Relaxed surfaces of TiAlRu2 (P4/mmm)

Miller indices refer to the conventional cell with roughly a = 4.3 Å, c = 3.0 Å. A slab's termination, or an adsorbate's site, needn't be the most stable one. Unless it was free, the lattice is the bulk crystal's, which may come from another functional.

A (100) slab (2 Al, 4 Ru and 2 Ti atoms), relaxed in RPBE with the first 4 atoms held:
8
Lattice="3.0909 0 0 0 4.3049 0 0 0 21.1574" pbc="T T F"
Ru 1.545 2.152 6.14
Ti 0 0 6.179
Ru 1.545 0 8.252
Al 0 2.152 8.252
Ru 1.545 2.152 10.367
Ti 0 0 10.493
Ru 1.545 0 12.519
Al 0 2.152 12.508

A (100) slab (2 Al, 4 Ru and 2 Ti atoms), relaxed in RPBE with the first 4 atoms held:
8
Lattice="3.0909 0 0 0 4.3049 0 0 0 21.1574" pbc="T T F"
Al 0 2.152 6.148
Ru 1.545 0 6.166
Ti 0 0 8.252
Ru 1.545 2.152 8.252
Ru 1.545 0 10.45
Al 0 2.152 10.378
Ti 0 0 12.501
Ru 1.545 2.152 12.526

A (100) slab with CO added as an adsorbate (4 Al, 1 C, 1 O, 8 Ru and 4 Ti atoms), relaxed in RPBE with the first 8 atoms held:
18
Lattice="3.0909 4.3049 0 -3.0909 4.3049 0 0 0 21.1574" pbc="T T F"
Al 0 2.152 6.148
Al 0 6.457 6.148
Ru -1.545 4.305 6.166
Ru 1.545 4.305 6.166
Ti 0 0 8.252
Ru -1.545 2.152 8.252
Ru 1.545 2.152 8.252
Ti 0 4.305 8.252
Al 0.018 2.153 10.388
Al -0.018 6.458 10.388
Ru -1.546 4.299 10.466
Ru 1.545 4.315 10.467
Ti -0.001 0.003 12.509
Ti 0 4.309 12.509
Ru -1.545 6.456 12.527
Ru -1.546 2.153 12.635
C -1.546 2.199 14.523
O -1.546 2.221 15.693

A (100) slab with CO added as an adsorbate (4 Al, 1 C, 1 O, 8 Ru and 4 Ti atoms), relaxed in RPBE with the first 8 atoms held:
18
Lattice="3.0909 4.3049 0 -3.0909 4.3049 0 0 0 21.1574" pbc="T T F"
Ru -1.545 2.152 6.14
Ru 1.545 2.152 6.14
Ti 0 0 6.179
Ti 0 4.305 6.179
Al 0 2.152 8.252
Ru -1.545 4.305 8.252
Ru 1.545 4.305 8.252
Al 0 6.457 8.252
Ru 1.546 2.175 10.386
Ru 1.546 6.43 10.384
Ti -3.06 4.303 10.458
Ti -0.031 4.303 10.458
Al 0.005 2.154 12.523
Ru -1.547 4.3 12.487
Al -0.006 6.458 12.523
Ru 1.544 4.317 12.685
C 1.543 4.241 14.592
O 1.542 4.204 15.754
